Relaxed structures from a DFT study of a neutral N atom on P's site in H-covered InP(001)-2×2

They can include metastable forms and reference structures, such as a clean host or a free molecule. Learned potentials proposed many of the starting structures, and made any amorphous part.

A slab (H16In56NP63), relaxed in r2SCAN+rVV10 with the first 28 atoms held:
136
Lattice="11.7716 0 0 0 11.7716 0 0 0 35" pbc="T T F"
H 0.703 0.703 6
H 6.588 0.703 6
H 2.24 2.24 6
H 8.126 2.24 6
H 5.183 5.183 6
H 11.069 5.183 6
H 0.703 6.588 6
H 6.588 6.588 6
H 2.24 8.126 6
H 8.126 8.126 6
H 5.183 11.069 6
H 11.069 11.069 6
P 1.472 1.472 6.929
P 7.357 1.472 6.929
P 4.414 4.414 6.929
P 10.3 4.414 6.929
P 1.472 7.357 6.929
P 7.357 7.357 6.929
P 4.414 10.3 6.929
P 10.3 10.3 6.929
In 2.943 0 8.4
In 8.829 0 8.4
In 0 2.943 8.4
In 5.886 2.943 8.4
In 2.943 5.886 8.4
In 8.829 5.886 8.4
In 0 8.829 8.4
In 5.886 8.829 8.4
P 4.402 1.509 9.873
P 10.297 1.507 9.874
P 1.504 4.407 9.871
P 7.393 4.411 9.874
P 4.405 7.399 9.872
P 10.294 7.389 9.872
P 1.513 10.291 9.872
P 7.395 10.287 9.873
In 0.048 0.037 11.313
In 5.921 0.035 11.309
In 0.028 5.913 11.318
In 5.923 5.933 11.313
In 2.993 3.003 11.379
In 8.891 3.005 11.375
In 3.013 8.899 11.384
In 8.89 8.879 11.379
P 1.508 1.508 12.824
P 7.394 1.507 12.794
P 4.472 4.476 12.811
P 10.353 4.467 12.843
P 1.508 7.394 12.79
P 7.394 7.394 12.824
P 4.482 10.367 12.842
P 10.363 10.358 12.811
In 8.881 0.042 14.267
In 3.018 0.072 14.313
In 0.018 2.964 14.312
In 5.927 2.993 14.267
In 2.988 5.935 14.267
In 8.851 5.905 14.312
In 0.048 8.872 14.267
In 5.957 8.903 14.313
P 1.535 4.436 15.727
P 4.48 7.392 15.73
P 10.323 7.42 15.73
P 1.507 10.365 15.727
P 4.512 1.537 15.794
P 10.292 1.503 15.794
P 7.39 4.405 15.791
P 7.423 10.397 15.791
In 0.016 5.899 17.137
In 3.021 8.908 17.145
In 0.04 0.041 17.226
In 2.997 2.994 17.233
In 5.93 5.922 17.226
In 8.878 8.885 17.233
In 6.115 0.226 17.318
In 8.693 2.809 17.323
N 7.403 1.517 18.593
P 10.287 4.401 18.562
P 1.517 7.402 18.557
P 4.524 10.408 18.563
P 1.517 1.517 18.703
P 4.517 4.407 18.711
P 7.403 7.402 18.704
P 10.293 10.402 18.711
In 8.672 0.259 19.918
In 6.136 2.776 19.918
In 3.045 0.001 20.094
In 11.763 3.034 20.094
In 8.931 5.887 20.094
In 2.97 5.962 20.077
In 0.066 8.845 20.077
In 5.877 8.919 20.094
P 4.601 1.444 21.497
P 10.207 1.591 21.497
P 7.478 4.322 21.473
P 1.449 4.538 21.531
P 1.588 10.269 21.53
P 7.33 10.485 21.473
P 10.426 7.333 21.555
P 4.382 7.474 21.556
In 0.011 0.042 22.756
In 3.025 2.992 22.756
In 5.943 5.88 22.755
In 8.865 8.926 22.755
In 5.947 0.033 23.183
In 8.861 3.002 23.182
In 0.067 5.923 23.193
In 2.969 8.882 23.193
P 1.518 1.518 24.13
P 7.404 7.403 24.127
P 4.468 4.454 24.188
P 10.34 10.352 24.188
P 7.404 1.517 24.744
P 10.346 4.461 24.731
P 4.461 10.345 24.731
P 1.518 7.403 24.755
In 2.904 0.306 25.885
In 0.131 2.729 25.885
In 5.678 3.055 25.922
In 3.254 5.856 25.917
In 8.8 6.205 25.882
In 6.007 8.602 25.882
In 11.554 8.949 25.917
In 9.13 11.752 25.922
P 2.271 3.702 27.068
P 6.659 5.218 27.062
P 8.149 9.588 27.062
P 0.765 11.104 27.068
P 10.987 0.9 27.431
P 3.821 2.135 27.43
P 5.101 6.776 27.435
P 9.707 8.03 27.435
H 1.928 4.024 28.402
H 7.014 4.904 28.396
H 7.794 9.902 28.396
H 1.108 10.783 28.402

A slab (H16In56NP63), relaxed in r2SCAN+rVV10 with the first 28 atoms held:
136
Lattice="11.7716 0 0 0 11.7716 0 0 0 35" pbc="T T F"
H 0.703 0.703 6
H 6.588 0.703 6
H 2.24 2.24 6
H 8.126 2.24 6
H 5.183 5.183 6
H 11.069 5.183 6
H 0.703 6.588 6
H 6.588 6.588 6
H 2.24 8.126 6
H 8.126 8.126 6
H 5.183 11.069 6
H 11.069 11.069 6
P 1.472 1.472 6.929
P 7.357 1.472 6.929
P 4.414 4.414 6.929
P 10.3 4.414 6.929
P 1.472 7.357 6.929
P 7.357 7.357 6.929
P 4.414 10.3 6.929
P 10.3 10.3 6.929
In 2.943 0 8.4
In 8.829 0 8.4
In 0 2.943 8.4
In 5.886 2.943 8.4
In 2.943 5.886 8.4
In 8.829 5.886 8.4
In 0 8.829 8.4
In 5.886 8.829 8.4
P 4.411 1.508 9.868
P 10.289 1.511 9.864
P 1.506 4.411 9.896
P 7.398 4.402 9.862
P 4.401 7.399 9.865
P 10.291 7.389 9.867
P 1.512 10.288 9.861
P 7.389 10.298 9.896
In 0.034 0.029 11.285
In 5.927 0.07 11.341
In 5.915 5.92 11.285
In 11.767 5.91 11.339
In 3.044 3.018 11.386
In 8.898 3.007 11.375
In 3.007 8.899 11.374
In 8.884 8.859 11.387
P 1.51 1.513 12.751
P 7.389 1.575 12.843
P 4.537 4.473 12.85
P 7.397 7.329 12.808
P 1.502 7.392 12.782
P 4.478 10.366 12.828
P 10.355 10.358 12.796
P 10.298 4.48 12.883
In 8.878 0.056 14.243
In 0.055 2.968 14.241
In 2.996 5.932 14.24
In 5.95 8.849 14.241
In 2.997 0.097 14.251
In 0.013 8.85 14.251
In 6.102 3.171 14.415
In 8.679 5.777 14.414
P 4.498 1.602 15.69
P 10.3 1.566 15.71
P 1.539 4.438 15.696
N 7.391 4.474 15.693
P 4.534 7.33 15.703
P 10.263 7.367 15.69
P 7.426 10.325 15.697
P 1.5 10.364 15.691
In 8.7 3.171 16.939
In 6.109 5.752 17.014
In 5.929 0.052 17.099
In 0.036 5.93 17.099
In 3.016 8.854 17.092
In 0.018 0.07 17.184
In 2.998 2.991 17.208
In 8.88 8.872 17.208
P 7.403 1.584 18.478
P 10.28 4.462 18.485
P 1.519 7.403 18.53
P 4.462 10.346 18.537
P 4.532 4.465 18.613
P 7.4 7.334 18.607
P 1.512 1.517 18.67
P 10.348 10.354 18.676
In 8.831 0.142 20.023
In 11.725 3.032 20.023
In 2.994 5.98 20.02
In 5.888 8.869 20.02
In 3.035 0.003 20.069
In 5.97 2.935 20.069
In 8.927 5.898 20.069
In 0.093 8.827 20.068
P 4.533 1.441 21.543
P 10.263 1.602 21.54
P 7.482 4.383 21.523
P 1.44 4.541 21.458
P 10.424 7.333 21.543
P 4.39 7.475 21.536
P 1.595 10.27 21.528
P 7.325 10.425 21.458
In 0.049 0.043 22.79
In 2.962 3.005 22.771
In 5.943 5.921 22.797
In 8.861 8.903 22.771
In 5.95 0.017 23.163
In 8.86 3.006 23.189
In 0.076 5.914 23.163
In 2.982 8.883 23.183
P 1.513 1.526 24.18
P 4.446 4.461 24.175
P 7.404 7.419 24.174
P 10.339 10.352 24.182
P 7.4 1.507 24.731
P 10.358 4.465 24.731
P 1.52 7.399 24.735
P 4.466 10.345 24.736
In 2.92 0.308 25.906
In 0.117 2.733 25.92
In 5.667 3.055 25.9
In 3.248 5.859 25.919
In 8.81 6.199 25.9
In 6.006 8.617 25.919
In 11.557 8.946 25.906
In 9.131 11.748 25.921
P 2.271 3.707 27.086
P 6.658 5.207 27.06
P 8.158 9.594 27.086
P 0.767 11.098 27.072
P 10.98 0.885 27.447
P 3.832 2.146 27.444
P 5.1 6.765 27.442
P 9.719 8.033 27.443
H 1.942 4.036 28.422
H 6.998 4.866 28.391
H 7.827 9.923 28.422
H 1.104 10.76 28.404

A slab (H16In56NP63), relaxed in r2SCAN+rVV10 with the first 28 atoms held:
136
Lattice="11.7716 0 0 0 11.7716 0 0 0 35" pbc="T T F"
H 0.703 0.703 6
H 6.588 0.703 6
H 2.24 2.24 6
H 8.126 2.24 6
H 5.183 5.183 6
H 11.069 5.183 6
H 0.703 6.588 6
H 6.588 6.588 6
H 2.24 8.126 6
H 8.126 8.126 6
H 5.183 11.069 6
H 11.069 11.069 6
P 1.472 1.472 6.929
P 7.357 1.472 6.929
P 4.414 4.414 6.929
P 10.3 4.414 6.929
P 1.472 7.357 6.929
P 7.357 7.357 6.929
P 4.414 10.3 6.929
P 10.3 10.3 6.929
In 2.943 0 8.4
In 8.829 0 8.4
In 0 2.943 8.4
In 5.886 2.943 8.4
In 2.943 5.886 8.4
In 8.829 5.886 8.4
In 0 8.829 8.4
In 5.886 8.829 8.4
P 4.411 1.506 9.896
P 10.288 1.512 9.861
P 1.508 4.411 9.868
P 7.399 4.401 9.864
P 4.402 7.398 9.862
P 10.298 7.389 9.896
P 1.511 10.289 9.864
P 7.389 10.291 9.867
In 0.029 0.033 11.285
In 0.07 5.926 11.341
In 5.92 5.914 11.285
In 5.91 11.767 11.339
In 3.018 3.044 11.386
In 8.898 3.007 11.374
In 3.007 8.898 11.375
In 8.859 8.884 11.387
P 1.513 1.51 12.751
P 7.392 1.502 12.783
P 4.473 4.537 12.85
P 10.366 4.478 12.827
P 1.574 7.389 12.843
P 7.329 7.397 12.808
P 10.358 10.355 12.796
P 4.48 10.298 12.883
In 2.969 0.056 14.242
In 5.931 2.995 14.24
In 8.85 5.952 14.241
In 0.054 8.876 14.244
In 8.851 0.015 14.251
In 0.095 2.995 14.251
In 3.172 6.102 14.414
In 5.777 8.678 14.413
P 4.439 1.539 15.7
P 10.364 1.501 15.694
P 1.601 4.497 15.687
P 7.329 4.534 15.7
N 4.474 7.391 15.694
P 10.325 7.426 15.701
P 1.566 10.3 15.707
P 7.367 10.263 15.687
In 3.169 8.701 16.938
In 5.753 6.107 17.013
In 5.933 0.033 17.099
In 8.851 3.019 17.092
In 0.055 5.926 17.099
In 0.073 0.016 17.184
In 2.988 3 17.208
In 8.869 8.883 17.208
P 7.404 1.519 18.53
P 10.346 4.461 18.537
P 1.585 7.403 18.478
P 4.462 10.279 18.485
P 4.465 4.532 18.613
P 7.334 7.4 18.607
P 1.517 1.512 18.67
P 10.354 10.349 18.676
In 5.969 2.983 20.019
In 8.88 5.898 20.02
In 0.131 8.82 20.022
In 3.043 11.736 20.023
In 8.839 0.105 20.069
In 11.763 3.023 20.07
In 2.947 5.981 20.07
In 5.887 8.916 20.07
P 4.54 1.441 21.483
P 7.475 4.389 21.511
P 1.441 4.533 21.517
P 10.424 7.325 21.483
P 4.384 7.481 21.55
P 1.603 10.262 21.515
P 7.332 10.425 21.517
P 10.271 1.594 21.555
In 0.062 0.031 22.792
In 2.987 2.98 22.771
In 5.94 5.924 22.798
In 8.885 8.878 22.771
In 5.94 0.05 23.163
In 8.857 3.009 23.184
In 0.043 5.924 23.163
In 2.979 8.886 23.19
P 1.526 1.513 24.181
P 4.46 4.445 24.177
P 7.419 7.404 24.175
P 10.352 10.338 24.182
P 7.399 1.52 24.736
P 10.345 4.466 24.737
P 1.507 7.4 24.732
P 4.465 10.358 24.732
In 2.921 0.306 25.922
In 0.12 2.732 25.906
In 5.671 3.059 25.921
In 3.241 5.854 25.9
In 8.805 6.194 25.921
In 6.011 8.623 25.9
In 11.559 8.944 25.922
In 9.132 11.745 25.906
P 2.268 3.709 27.08
P 6.647 5.218 27.076
P 8.155 9.597 27.081
P 0.765 11.1 27.082
P 10.975 0.89 27.436
P 5.085 6.78 27.424
P 3.828 2.151 27.455
P 9.713 8.038 27.454
H 1.931 4.047 28.413
H 6.973 4.891 28.414
H 7.816 9.934 28.413
H 1.092 10.772 28.419
